Relaxed point defects in Sr2Ti3O8 (C2/m)

Each is one defect in a periodic cell, named by the atoms that it adds and removes. Nearby atoms may have rearranged, and its site needn't be the most stable one. Unless it was free, the lattice is the bulk crystal's, which may come from another functional.

Ge in place of one O atom (GeO39Sr10Ti15, charge +4), loosely relaxed in r2SCAN:
65
Lattice="-7.6231 -3.0688 4.8002 2.3367 -3.0688 9.6205 -5.861 9.2065 -0.0067" pbc="T T T"
O -1.175 1.408 0.549
O -5.485 3.071 1.869
O -5.456 6.103 2.265
Ti -6.691 4.659 2.355
O -7.967 6.122 2.381
Ti -6.709 7.492 2.374
O -2.125 3.084 2.517
O -2.195 0.003 2.856
Sr -4.101 3.036 3.948
Sr -9.887 6.148 3.862
O -6.201 -1.651 4.13
O -6.288 1.658 4.117
O -6.323 4.359 4.203
O -0.61 -1.416 4.257
Ti -7.599 2.967 4.623
Ti -1.917 0.009 4.68
Ti -7.462 -3.011 4.884
O -8.973 4.39 5.309
O -3.132 4.779 5.33
O -3.225 -1.35 5.388
O -3.144 1.323 5.388
O -8.863 1.716 5.354
Sr -11.148 3.058 5.559
Sr -5.403 6.056 5.644
Sr -5.359 0.014 5.686
O -1.295 -0.12 6.694
O -7.111 3.142 6.694
O -7.125 -2.979 6.773
Ti -8.354 4.431 7.03
O -7.514 6.125 6.988
Ti -2.517 -1.395 7.105
Ti -8.442 -1.404 7.22
O -7.238 0.022 7.199
Ti -8.543 1.416 7.214
Ti -2.694 1.704 7.206
Ti -2.62 4.541 7.236
O -3.892 3.089 7.422
O -9.717 3.092 7.617
O -3.861 -0.018 7.664
O -3.924 6.199 7.687
Sr 0.071 0.022 8.814
Sr -5.842 3.117 8.888
Sr -6.257 -3.096 9.037
O -2.147 1.266 9.039
O -8.051 1.834 9.049
O -8.218 -1.713 9.117
O -2.292 -1.531 9.128
O -8.148 4.596 9.134
Ge -3.486 -3.132 9.276
Ti -3.542 0.079 9.585
Ti -9.48 2.976 9.604
O -4.926 -1.309 10.064
O -4.836 1.332 10.095
O -10.779 4.374 10.053
O -4.678 4.842 10.136
Sr -0.848 -3.03 10.405
Sr -7.1 0.069 10.363
O -3.252 -3.069 11.201
O -9.034 3.045 11.482
Ti -4.438 -1.646 11.872
O -9.038 0.02 11.855
Ti -4.518 -4.618 11.989
O -5.651 -3.081 12.093
O -5.721 -0.033 12.43
O -9.738 1.797 13.849

Ge in place of one O atom (GeO39Sr10Ti15, charge -1, atomic moments summing to 0.6 μB), loosely relaxed in r2SCAN:
65
Lattice="-7.6231 -3.0688 4.8002 2.3367 -3.0688 9.6205 -5.861 9.2065 -0.0067" pbc="T T T"
O -1.343 1.339 0.512
O -5.415 3.032 1.908
O -5.486 6.15 2.278
Ti -6.748 4.698 2.419
Ti -6.701 7.601 2.428
O -2.131 3.066 2.51
O -7.984 6.096 2.535
O -2.257 0.025 2.876
Sr -4.069 3.047 3.956
Sr -9.937 6.134 3.958
O -6.353 -1.7 4.222
O -6.25 1.653 4.206
O -6.227 4.347 4.243
O -0.546 -1.374 4.299
Ti -1.918 0.06 4.753
Ti -7.583 3.009 4.805
O -8.837 4.366 5.245
O -3.091 -1.303 5.313
O -8.915 1.708 5.331
O -3.062 4.761 5.341
O -3.16 1.363 5.371
Sr -11.103 3.154 5.646
Sr -5.276 6.065 5.581
Sr -5.283 -0.058 5.696
O -1.326 0.117 6.692
O -7.137 2.982 6.689
O -7.364 -3.096 6.792
Ge -4.452 -3.04 7.106
O -7.25 -0.051 7.079
O -7.201 6.138 7.087
Ti -2.465 -1.56 7.22
Ti -8.489 -1.46 7.198
Ti -8.503 1.416 7.21
Ti -2.615 4.506 7.214
Ti -8.383 4.643 7.189
Ti -2.607 1.627 7.254
O -3.856 3.107 7.388
O -3.883 0.192 7.727
O -9.748 2.92 7.678
O -3.967 6.116 7.684
Sr 0.064 0.036 8.788
Sr -5.828 3.031 8.797
O -8.158 -1.669 9.078
O -2.139 -1.291 9.065
O -2.116 1.383 9.103
O -8.009 1.722 9.069
O -8.049 4.381 9.056
Sr -6.16 -3.064 9.319
Ti -3.496 0.043 9.613
Ti -9.398 3.046 9.575
Ti -3.588 6.116 9.57
O -4.819 -1.273 10.117
O -10.734 4.326 10.12
O -4.881 4.79 10.142
O -4.809 1.36 10.173
Sr -1.184 -3.066 10.378
Sr -7.04 0.045 10.424
O -8.983 3.097 11.53
O -3.151 -3.101 11.794
O -8.97 0.057 11.886
Ti -4.363 -4.525 11.997
O -5.661 -3.058 12.019
Ti -4.36 -1.599 11.989
O -5.642 -0.033 12.467
O -9.827 1.766 13.878

Ge in place of one O atom (GeO39Sr10Ti15, charge +1, atomic moments summing to 0.8 μB), loosely relaxed in r2SCAN:
65
Lattice="-7.6231 -3.0688 4.8002 2.3367 -3.0688 9.6205 -5.861 9.2065 -0.0067" pbc="T T T"
O -1.318 1.346 0.532
O -5.492 3.072 1.957
O -5.478 6.127 2.306
Ti -6.721 4.687 2.42
O -7.975 6.115 2.429
Ti -6.728 7.584 2.375
O -2.16 3.073 2.492
O -2.256 -0.081 2.905
Sr -9.954 6.185 3.667
Sr -4.079 3.005 3.986
O -6.339 -1.698 4.188
O -0.503 -1.371 4.288
O -6.29 1.655 4.255
O -6.338 4.382 4.285
Ti -7.509 2.92 4.735
Ti -1.798 -0.008 4.761
O -8.99 1.879 5.35
O -3.164 4.774 5.312
O -3.17 1.219 5.361
O -3.129 -1.571 5.525
Sr -11.155 3.171 5.636
O -9.142 4.794 5.578
Sr -5.337 6.098 5.613
Sr -5.296 -0.089 5.682
Ge -4.185 -2.964 6.5
O -1.278 0.068 6.721
O -7.173 3.053 6.707
O -7.311 -3.09 6.766
O -7.275 -0.032 7.072
Ti -8.519 -1.419 7.16
Ti -8.544 1.47 7.233
Ti -2.657 1.632 7.205
Ti -2.688 4.498 7.178
O -3.923 3.047 7.334
Ti -8.221 4.6 7.328
O -7.119 6.147 7.303
Ti -2.285 -1.47 7.384
O -3.844 0.004 7.737
O -9.78 3.021 7.688
O -3.973 6.158 7.682
Sr -6.002 -3.069 8.928
Sr 0.085 0.104 8.867
Sr -5.831 3.027 8.854
O -8.159 -1.749 9.08
O -2.183 1.418 9.08
O -8.081 1.705 9.064
O -2.077 -1.229 9.222
O -8.053 4.346 9.176
Ti -3.49 0.097 9.622
Ti -9.492 3.039 9.569
O -4.828 -1.33 10.108
O -10.797 4.372 10.093
O -4.826 4.796 10.132
O -4.849 1.318 10.17
Sr -1.155 -3.077 10.396
Sr -7.066 -0.014 10.411
O -9.097 3.054 11.482
O -3.19 -3.096 11.782
O -9.051 0.027 11.799
Ti -4.383 -1.666 11.896
Ti -4.485 -4.539 11.978
O -5.693 -3.048 12.068
O -5.719 -0.003 12.52
O -9.835 1.749 13.812
Ti -11.129 3.065 14.388

Ge in place of one O atom (GeO39Sr10Ti15, charge +3, atomic moments summing to 0.7 μB), loosely relaxed in r2SCAN:
65
Lattice="-7.6231 -3.0688 4.8002 2.3367 -3.0688 9.6205 -5.861 9.2065 -0.0067" pbc="T T T"
O -1.292 1.354 0.513
O -5.467 3.072 1.949
O -5.465 6.134 2.333
Ti -6.697 4.672 2.415
O -7.944 6.124 2.402
Ti -6.707 7.562 2.381
O -2.154 3.07 2.479
O -2.229 0.002 2.876
Sr -9.905 6.158 3.641
Sr -4.063 2.991 3.988
O -6.289 -1.721 4.202
O -6.274 1.662 4.219
O -0.57 -1.37 4.305
O -6.338 4.386 4.289
Ti -1.759 0.091 4.694
Ti -7.494 2.912 4.678
O -3.169 4.775 5.319
O -3.143 1.219 5.38
O -8.935 1.886 5.38
O -3.322 -1.63 5.607
Sr -11.173 3.104 5.636
Sr -5.306 -0.022 5.67
O -9.311 4.823 5.674
Sr -5.379 6.103 5.659
Ge -4.312 -2.962 6.528
O -1.267 -0.038 6.714
O -7.14 3.172 6.712
O -7.255 -3.055 6.776
Ti -8.496 -1.464 7.105
O -7.284 -0.013 7.057
Ti -8.557 1.394 7.249
Ti -2.678 1.689 7.216
Ti -2.674 4.532 7.178
O -7.313 6.136 7.223
Ti -2.345 -1.391 7.348
O -3.924 3.054 7.349
Ti -8.266 4.49 7.315
O -3.837 -0.027 7.726
O -9.745 3.07 7.676
O -3.952 6.135 7.693
Sr 0.11 0.117 8.862
Sr -5.819 3.034 8.895
Sr -6.038 -3.09 9.039
O -8.098 1.697 9.05
O -8.13 -1.715 9.09
O -2.187 1.401 9.055
O -8.066 4.352 9.147
O -2.067 -1.236 9.172
Ti -3.483 0.081 9.627
Ti -9.502 3.027 9.585
O -4.807 -1.333 10.105
O -10.789 4.35 10.121
O -4.821 1.314 10.169
O -4.795 4.809 10.152
Sr -1.148 -3.07 10.361
Sr -7.048 0.021 10.424
O -9.072 3.021 11.478
O -3.162 -3.12 11.769
O -9.06 0.016 11.795
Ti -4.327 -1.693 11.874
Ti -4.47 -4.546 11.992
O -5.659 -3.054 12.069
O -5.728 0.033 12.529
O -9.799 1.745 13.829
Ti -11.091 3.044 14.386

Cr in place of one Ti atom (CrO40Sr10Ti14, charge +2), loosely relaxed in r2SCAN:
65
Lattice="-7.6231 -3.0688 4.8002 2.3367 -3.0688 9.6205 -5.861 9.2065 -0.0067" pbc="T T T"
O -1.18 1.413 0.817
O -5.44 3.005 1.926
O -5.487 6.05 2.309
Ti -6.814 4.706 2.402
Ti -6.597 7.587 2.374
Cr -1.101 1.845 2.469
O -7.975 6.161 2.476
O -2.246 3.001 2.622
O -2.055 0.214 2.815
Sr -9.923 6.103 3.951
Sr -4.225 3.083 4.097
O -0.454 -1.278 4.222
O -6.305 -1.76 4.296
O -6.356 1.708 4.257
O -6.375 4.394 4.283
Ti -7.694 3.05 4.707
Ti -1.85 -0.011 4.809
Ti -13.307 5.996 4.829
O -3.095 -1.318 5.288
O -3.125 1.323 5.321
O -3.09 4.828 5.307
O -8.99 1.696 5.379
O -8.963 4.385 5.373
Sr -5.343 -0.011 5.643
Sr -11.185 3.082 5.65
Sr -5.305 6.18 5.564
O -6.93 -3.495 6.63
O -1.339 0.035 6.673
O -7.192 2.986 6.746
O -7.251 6.164 7.017
O -7.388 -0.132 7.109
Ti -2.687 4.498 7.116
Ti -2.655 -1.546 7.243
Ti -2.641 1.638 7.206
Ti -8.452 1.707 7.224
Ti -8.484 4.794 7.181
O -3.918 3.065 7.302
O -3.862 -3.025 7.367
O -3.913 -0.058 7.68
O -9.764 3.02 7.676
O -3.907 6.126 7.686
Sr -5.85 -3.046 8.787
Sr 0.025 -0.022 8.787
O -8.1 -1.649 8.899
Sr -5.817 3.112 8.851
O -2.196 1.346 9.045
O -8.055 4.436 9.042
O -2.129 -1.322 9.052
O -8.02 1.75 9.076
Ti -3.509 0.004 9.664
Ti -9.347 3.128 9.651
O -4.833 1.319 10.148
O -10.702 4.416 10.142
O -4.822 -1.351 10.154
O -4.871 4.906 10.16
Sr -7.043 -0.018 10.387
Sr -1.211 -3.061 10.455
O -8.97 3.074 11.515
O -9.052 -0.016 11.775
O -3.151 -3.11 11.912
Ti -4.465 -4.565 12.042
Ti -4.349 -1.686 12.001
O -5.652 -3.1 12.152
O -5.753 0.017 12.491
O -9.765 1.676 13.787

Cr in place of one Ti atom (CrO40Sr10Ti14, charge -2, atomic moments summing to 1.8 μB), loosely relaxed in r2SCAN:
65
Lattice="-7.6231 -3.0688 4.8002 2.3367 -3.0688 9.6205 -5.861 9.2065 -0.0067" pbc="T T T"
O -1.336 1.339 0.487
O -5.448 3.072 1.908
O -5.483 6.139 2.24
Cr -0.878 1.511 2.402
Ti -6.74 4.686 2.387
Ti -6.736 7.582 2.39
O -7.997 6.142 2.544
O -2.147 3.065 2.567
O -2.149 -0.018 2.881
Sr -4.093 3.056 3.988
Sr -9.96 6.149 3.976
O -6.279 -1.735 4.254
O -0.419 -1.348 4.272
O -6.29 1.74 4.273
O -6.278 4.409 4.255
Ti -1.707 0.039 4.817
Ti -7.626 3.081 4.81
O -3.09 -1.34 5.349
O -3.096 1.331 5.342
O -8.946 1.735 5.348
O -8.968 4.41 5.327
O -3.103 4.808 5.326
Sr -5.286 -0.005 5.6
Sr -11.144 3.078 5.607
Sr -5.282 6.137 5.62
O -7.233 -3.09 6.725
O -1.345 0.001 6.728
O -7.202 3.15 6.716
O -7.232 -0.003 7.03
O -7.259 6.143 7.052
Ti -2.647 -1.641 7.188
Ti -8.501 1.303 7.196
Ti -2.666 1.637 7.21
Ti -2.627 4.532 7.23
Ti -8.507 4.648 7.22
O -3.91 3.068 7.35
O -3.894 -3.059 7.355
O -3.931 0.016 7.686
O -9.812 3.154 7.687
O -3.942 6.124 7.691
Sr -5.867 -3.066 8.792
Sr 0.002 0.013 8.805
Sr -5.866 3.059 8.795
O -8.065 1.73 9.047
O -8.038 -1.736 9.115
O -2.188 -1.328 9.065
O -2.198 1.347 9.079
O -8.037 4.413 9.076
Ti 2.296 -3.018 9.602
Ti -3.521 -0.007 9.608
Ti -9.4 3.055 9.599
O -4.858 -1.335 10.141
O -4.872 1.336 10.15
O -10.719 4.414 10.143
O -4.859 4.792 10.145
Sr -1.172 -3.038 10.431
Sr -7.053 0.013 10.42
O -8.963 3.05 11.51
O -3.113 -3.064 11.868
O -9.009 -0.01 11.858
Ti -4.396 -4.477 12.004
Ti -4.404 -1.619 12.021
O -5.683 -3.066 12.167
O -5.702 0.009 12.505
O -9.802 1.732 13.864

Cr in place of one Ti atom (CrO40Sr10Ti14, charge -1, atomic moments summing to 2.7 μB), loosely relaxed in r2SCAN:
65
Lattice="-7.6231 -3.0688 4.8002 2.3367 -3.0688 9.6205 -5.861 9.2065 -0.0067" pbc="T T T"
Cr -0.008 -0.001 0.011
O -1.357 1.34 0.571
O -5.457 3.048 1.923
O -5.498 6.135 2.255
Ti -6.766 4.702 2.41
Ti -6.725 7.607 2.368
O -2.136 3.083 2.562
O -7.991 6.132 2.56
O -2.195 0.004 2.909
Sr -4.097 3.059 4.003
Sr -9.974 6.137 3.996
O -6.285 -1.724 4.249
O -0.437 -1.332 4.284
O -6.3 1.732 4.266
O -6.292 4.404 4.267
Ti -1.75 0.001 4.804
Ti -7.635 3.072 4.809
O -8.957 1.736 5.346
O -8.96 4.407 5.346
O -3.1 4.8 5.344
O -3.099 -1.339 5.36
O -3.105 1.333 5.366
Sr -5.298 -0.004 5.614
Sr -11.16 3.08 5.601
Sr -5.297 6.141 5.618
O -7.214 3.089 6.73
O -7.258 -3.064 6.766
O -1.367 -0.004 6.752
O -7.262 0.002 7.061
O -7.261 6.139 7.065
Ti -2.654 -1.617 7.214
Ti -8.498 -1.469 7.175
Ti -8.522 1.435 7.222
Ti -2.634 1.635 7.214
Ti -8.503 4.688 7.218
Ti -2.67 4.538 7.258
O -3.897 -3.072 7.368
O -3.899 3.065 7.372
O -3.948 -0.029 7.704
O -9.796 3.073 7.681
O -3.904 6.132 7.667
Sr -5.865 -3.072 8.813
Sr -0.001 -0.012 8.832
Sr -5.864 3.072 8.82
O -8.063 -1.732 9.088
O -2.2 -1.339 9.085
O -2.205 1.332 9.085
O -8.058 1.735 9.067
O -8.063 4.407 9.071
Ti -3.532 -0.007 9.623
Ti -9.419 3.07 9.625
O -10.726 4.401 10.147
O -4.868 -1.337 10.165
O -4.86 1.334 10.165
O -4.877 4.793 10.184
Sr -1.186 -3.071 10.434
Sr -7.062 0.009 10.429
O -8.971 3.068 11.524
O -3.166 -3.066 11.872
O -9.025 -0.014 11.869
Ti -4.39 -1.639 12.024
Ti -4.435 -4.542 12.066
O -5.662 -3.067 12.177
O -5.704 0.021 12.51
O -9.806 1.727 13.86

Cr in place of one Ti atom (CrO40Sr10Ti14, charge +1, atomic moments summing to 0.9 μB), loosely relaxed in r2SCAN:
65
Lattice="-7.6231 -3.0688 4.8002 2.3367 -3.0688 9.6205 -5.861 9.2065 -0.0067" pbc="T T T"
O -1.234 1.388 0.789
O -5.462 3.015 1.915
O -5.509 6.091 2.283
Ti -6.778 4.726 2.405
Ti -6.712 7.629 2.391
O -7.999 6.132 2.496
O -2.14 3.073 2.621
O -2.202 -0.071 2.872
Sr -9.95 6.106 3.942
Sr -4.157 3.069 4.026
O -6.323 -1.752 4.293
O -0.445 -1.303 4.266
O -6.344 1.721 4.251
O -6.351 4.397 4.262
Ti -1.897 -0.077 4.743
Ti -7.686 3.05 4.715
Ti -13.36 6.017 4.835
O -3.132 -1.345 5.324
O -3.101 1.321 5.318
O -9.007 1.737 5.349
O -3.099 4.808 5.329
O -8.965 4.412 5.36
Sr -5.329 0.01 5.626
Sr -11.184 3.075 5.635
Sr -5.308 6.147 5.583
O -7.07 -3.349 6.683
O -1.376 0 6.711
O -7.229 3.015 6.73
O -7.33 0.011 7.044
O -7.253 6.154 7.036
Ti -2.699 4.482 7.135
Cr -8.568 -1.225 7.23
Ti -2.616 1.602 7.195
Ti -8.493 1.655 7.215
Ti -8.512 4.775 7.179
Ti -2.627 -1.563 7.259
O -3.908 3.048 7.322
O -3.881 -3.039 7.373
O -3.924 -0.044 7.687
O -9.79 3.051 7.683
O -3.931 6.125 7.698
Sr -5.859 -3.082 8.791
O -8.1 -1.687 8.85
Sr 0.012 -0.027 8.824
Sr -5.846 3.095 8.814
O -2.159 -1.334 9.072
O -2.201 1.333 9.055
O -8.041 1.762 9.081
O -8.069 4.432 9.058
Ti -3.544 0.014 9.648
Ti -9.351 3.126 9.646
O -4.86 -1.351 10.145
O -4.855 1.322 10.138
O -4.882 4.859 10.137
O -10.73 4.403 10.156
Sr -7.06 -0.019 10.384
Sr -1.213 -3.07 10.461
O -8.99 3.084 11.523
O -9.043 -0.016 11.801
O -3.185 -3.097 11.893
Ti -4.479 -4.553 12.043
Ti -4.39 -1.664 11.999
O -5.681 -3.091 12.162
O -5.753 -0.007 12.488
O -9.794 1.693 13.826

Cu in place of one Ti atom (CuO40Sr10Ti14, charge -3), loosely relaxed in r2SCAN:
65
Lattice="-7.6231 -3.0688 4.8002 2.3367 -3.0688 9.6205 -5.861 9.2065 -0.0067" pbc="T T T"
Ti -0.033 0.004 0.097
O -1.282 1.275 0.548
O -5.472 2.979 1.914
O -5.491 5.966 2.246
O -2.318 3.413 2.447
Ti -6.762 4.617 2.352
Ti -6.728 7.507 2.371
O -8.015 5.971 2.452
O -2.349 -0.518 2.954
Sr -9.916 6.217 3.918
Sr -4.087 3.085 3.987
O -6.288 4.394 4.249
O -6.292 -1.752 4.307
O -0.385 -1.4 4.253
O -6.298 1.746 4.273
Ti -1.734 0.012 4.668
Ti -7.644 3.135 4.827
O -3.101 1.302 5.301
O -8.937 1.818 5.309
O -8.962 4.488 5.319
O -3.111 4.856 5.321
O -3.106 -1.358 5.413
Sr -5.301 0.016 5.64
Sr -11.168 3.132 5.649
Sr -5.291 6.117 5.629
O -7.02 -3.61 6.616
O -1.339 0.03 6.739
O -7.216 3.242 6.715
O -7.224 6.186 7.072
Ti -2.603 -1.589 7.182
Cu -8.504 -1.18 7.206
O -7.053 0.385 7.201
Ti -8.514 1.455 7.215
Ti -2.554 1.592 7.169
Ti -2.667 4.513 7.221
Ti -8.51 4.734 7.235
O -3.876 3.056 7.334
O -3.867 -3.005 7.416
O -3.901 -0.021 7.693
O -9.813 3.281 7.704
O -3.92 6.092 7.706
Sr -5.914 -3.082 8.729
Sr -5.878 3.003 8.764
Sr 0.01 0.006 8.923
O -8.072 -1.801 9.044
O -2.141 -1.317 9.118
O -2.185 1.362 9.059
O -8.131 1.813 9.134
O -8.031 4.472 9.096
Ti -3.507 -0.059 9.591
Ti -9.413 3.137 9.616
O -4.857 -1.385 10.138
O -4.846 1.275 10.094
O -4.907 4.744 10.118
O -10.783 4.46 10.193
Sr -7.05 -0.017 10.294
Sr -1.139 -3.042 10.497
O -8.993 3.161 11.521
O -9.009 -0.021 11.744
O -3.179 -3.086 11.901
Ti -4.43 -1.618 12.049
Ti -4.432 -4.524 12.062
O -5.675 -3.072 12.244
O -5.708 -0.044 12.469
O -9.714 1.699 13.758

Cu in place of one Ti atom (CuO40Sr10Ti14, charge -1), loosely relaxed in r2SCAN:
65
Lattice="-7.6231 -3.0688 4.8002 2.3367 -3.0688 9.6205 -5.861 9.2065 -0.0067" pbc="T T T"
O -1.209 1.328 0.635
O -5.48 3.002 1.903
O -5.477 6.009 2.24
O -2.481 3.508 2.362
Ti -6.816 4.647 2.386
Ti -6.58 7.525 2.362
Cu -0.886 1.496 2.47
O -7.977 6.111 2.502
O -2.064 0.072 2.844
Sr -4.118 3.069 4.001
Sr -9.935 6.131 3.96
O -0.413 -1.357 4.232
O -6.282 4.413 4.245
O -6.249 -1.761 4.274
O -6.289 1.731 4.269
Ti -1.763 0.01 4.811
Ti -7.592 3.104 4.847
Ti -13.429 6.089 4.828
O -3.056 -1.331 5.315
O -3.106 1.309 5.328
O -8.92 1.799 5.276
O -8.926 4.451 5.342
O -3.093 4.836 5.321
Sr -11.147 3.081 5.639
Sr -5.279 6.145 5.623
Sr -5.352 -0.013 5.664
O -6.936 -3.533 6.608
O -1.31 0.043 6.707
O -7.18 3.156 6.716
O -7.407 -0.08 7.057
O -7.222 6.185 7.073
Ti -2.606 -1.62 7.213
Ti -8.632 1.37 7.162
Ti -2.632 1.619 7.209
Ti -2.656 4.51 7.182
Ti -8.495 4.688 7.214
O -3.897 3.064 7.333
O -3.852 -3.013 7.36
O -3.918 -0.009 7.678
O -9.793 3.269 7.692
O -3.914 6.103 7.716
Sr -5.84 -3.082 8.767
Sr -5.867 3.068 8.803
Sr 0.027 -0.013 8.895
O -8.043 -1.723 9.046
O -8.109 1.744 9.033
O -2.165 -1.322 9.073
O -2.201 1.349 9.059
O -8.008 4.435 9.092
Ti -3.531 -0.019 9.618
Ti -9.364 3.101 9.6
O -4.861 -1.36 10.142
O -4.866 1.311 10.118
O -4.856 4.797 10.144
O -10.729 4.43 10.18
Sr -7.056 0.009 10.368
Sr -1.14 -3.03 10.451
O -8.96 3.103 11.511
O -9.032 -0.019 11.783
O -3.147 -3.073 11.876
Ti -4.385 -4.516 12.032
Ti -4.408 -1.618 12.03
O -5.64 -3.08 12.217
O -5.686 0.005 12.477
O -9.745 1.693 13.779

Cu in place of one Ti atom (CuO40Sr10Ti14, charge +1), loosely relaxed in r2SCAN:
65
Lattice="-7.6231 -3.0688 4.8002 2.3367 -3.0688 9.6205 -5.861 9.2065 -0.0067" pbc="T T T"
O -1.275 1.276 0.511
O -5.46 3.088 1.911
O -5.496 6.113 2.226
Ti -6.719 4.671 2.358
O -7.994 6.164 2.437
Ti -6.728 7.57 2.393
O -2.136 3.02 2.453
O -2.17 -0.004 2.884
Sr -4.081 3.062 3.973
Sr -9.94 6.13 3.957
O -0.405 -1.344 4.217
O -6.327 4.426 4.233
O -6.345 -1.788 4.287
O -6.275 1.751 4.268
Ti -1.791 -0.001 4.789
Ti -7.619 3.07 4.793
O -3.075 -1.341 5.328
O -3.052 1.344 5.34
O -8.957 1.735 5.322
O -8.956 4.403 5.336
O -3.133 4.799 5.379
Sr -5.293 -0.007 5.597
Sr -11.159 3.076 5.583
Sr -5.322 6.138 5.613
O -7.239 -3.081 6.657
O -1.351 -0.019 6.727
O -7.234 3.04 6.724
O -7.253 0.009 7.048
O -7.267 6.113 7.058
Ti -2.611 -1.634 7.206
Ti -8.485 -1.447 7.203
Ti -8.497 1.45 7.168
Ti -2.652 1.595 7.236
Ti -2.669 4.49 7.199
Ti -8.545 4.679 7.196
O -3.89 -3.066 7.342
O -3.898 3.036 7.353
O -3.917 0.014 7.674
O -9.803 3.064 7.676
O -3.912 6.133 7.744
Sr -5.833 -3.095 8.789
Sr 0.01 -0.026 8.816
Sr -5.861 3.061 8.801
O -8.018 -1.753 9.023
O -2.195 -1.354 9.065
O -2.191 1.313 9.078
O -8.101 1.703 9.061
O -8.078 4.391 9.074
Ti -3.531 -0.025 9.61
Ti -9.362 3.052 9.614
Cu -3.524 6.128 9.606
O -4.877 1.297 10.131
O -4.804 4.84 10.115
O -4.822 -1.379 10.162
O -10.749 4.39 10.183
Sr -1.209 -3.083 10.444
Sr -7.072 -0.017 10.426
O -8.983 3.057 11.52
O -9.015 0.033 11.949
Ti -4.42 -4.521 12.008
O -3.154 -3.12 11.964
Ti -4.433 -1.626 12.041
O -5.658 -3.064 12.171
O -5.686 -0.046 12.486
O -9.874 1.772 13.89

Cu in place of one Ti atom (CuO40Sr10Ti14, atomic moments summing to 0.9 μB), loosely relaxed in r2SCAN:
65
Lattice="-7.6231 -3.0688 4.8002 2.3367 -3.0688 9.6205 -5.861 9.2065 -0.0067" pbc="T T T"
O -1.274 1.287 0.532
O -5.452 3.071 1.916
O -5.478 6.134 2.269
Ti -6.741 4.699 2.379
Ti -6.688 7.612 2.401
O -2.123 3.042 2.475
O -7.978 6.173 2.482
O -2.182 0.007 2.903
Sr -4.079 3.057 3.969
Sr -9.958 6.146 3.961
O -6.303 4.406 4.24
O -6.347 -1.773 4.264
O -0.427 -1.324 4.27
O -6.288 1.734 4.261
Ti -1.776 0.009 4.8
Ti -7.628 3.073 4.792
O -3.093 -1.335 5.349
O -8.954 1.737 5.321
O -8.954 4.414 5.328
O -3.089 4.789 5.332
O -3.085 1.345 5.359
Sr -5.298 -0.016 5.604
Sr -11.161 3.105 5.589
Sr -5.303 6.132 5.577
O -1.36 0.008 6.74
O -7.216 3.071 6.715
O -7.235 -3.062 6.8
O -7.261 6.136 7.04
O -7.241 0.01 7.064
Ti -2.638 -1.62 7.212
Ti -8.45 -1.463 7.209
Ti -8.508 1.444 7.184
Ti -2.632 1.624 7.223
Ti -2.693 4.532 7.199
Ti -8.506 4.69 7.196
O -3.9 3.06 7.344
O -3.882 -3.066 7.367
O -3.908 6.131 7.608
O -3.926 -0.002 7.692
O -9.783 3.062 7.667
Sr -5.84 -3.063 8.83
Sr 0.019 -0.037 8.818
Sr -5.845 3.087 8.804
O -8.057 1.725 9.048
O -8.052 -1.72 9.076
O -2.188 -1.345 9.08
O -2.188 1.332 9.086
O -8.05 4.405 9.058
Ti -3.514 -0.003 9.616
Ti -9.367 3.062 9.606
O -4.855 1.335 10.145
O -10.716 4.394 10.136
O -4.795 4.841 10.143
O -4.839 -1.337 10.166
Sr -1.183 -3.077 10.445
Sr -7.064 0.012 10.438
O -8.96 3.065 11.504
O -3.163 -3.105 11.925
O -9.02 0.028 11.932
Ti -4.451 -4.545 12.005
Ti -4.402 -1.632 12.027
O -5.663 -3.065 12.138
O -5.689 -0.001 12.49
O -9.868 1.782 13.876
Cu -11.145 3.069 14.411

Cu in place of one Ti atom (CuO40Sr10Ti14, charge +3, atomic moments summing to 1.8 μB), loosely relaxed in r2SCAN:
65
Lattice="-7.6231 -3.0688 4.8002 2.3367 -3.0688 9.6205 -5.861 9.2065 -0.0067" pbc="T T T"
O -1.435 1.263 0.424
O -5.453 3.105 1.918
Cu -0.919 1.47 2.118
O -5.458 6.192 2.337
O -1.939 2.968 2.423
Ti -6.733 7.571 2.409
Ti -6.686 4.707 2.489
O -7.949 6.169 2.662
O -2.18 0.052 2.893
Sr -3.994 3.036 3.904
Sr -10.015 6.039 3.971
O -6.371 -1.763 4.259
O -0.39 -1.094 4.264
O -6.258 1.726 4.26
O -6.253 4.381 4.295
Ti -7.598 3.027 4.823
Ti -1.992 -0.191 4.853
O -3.216 -1.399 5.297
O -3.05 1.309 5.294
O -8.908 1.689 5.325
O -3.117 4.785 5.335
O -8.944 4.36 5.355
Sr -5.309 6.207 5.536
Sr -5.35 -0.023 5.612
Sr -11.189 3.024 5.57
O -7.305 -2.979 6.669
O -1.417 -0.059 6.703
O -7.263 2.984 6.762
O -7.251 6.153 7.033
Ti -2.727 4.446 7.138
Ti -8.672 1.599 7.232
Ti -2.655 1.6 7.205
Ti -8.442 4.764 7.152
O -3.886 -3.087 7.339
Ti -2.686 -1.6 7.332
O -3.932 3.006 7.305
O -3.986 6.073 7.65
O -3.949 -0.05 7.68
O -9.901 2.876 7.681
O -6.896 0.125 7.825
O -7.395 -1.043 8.309
Sr -5.773 -3.055 8.78
Sr -0.03 0.011 8.797
Sr -5.867 3.052 8.791
O -2.224 1.313 9.036
O -8.123 4.377 9.009
O -2.238 -1.359 9.09
O -8.07 1.718 9.085
Ti -3.558 6.021 9.487
Ti -3.609 0.064 9.66
Ti -9.402 3.095 9.685
O -10.713 4.405 10.149
O -4.889 -1.3 10.183
O -4.851 1.384 10.208
O -4.873 4.762 10.197
Sr -1.253 -3.12 10.419
Sr -7.027 0.094 10.561
O -8.997 3.042 11.522
O -9.054 -0.035 11.844
O -3.177 -3.081 11.895
Ti -4.425 -4.473 12.04
Ti -4.413 -1.609 12.038
O -5.665 -3.055 12.165
O -5.658 0.013 12.535
O -9.875 1.678 13.851
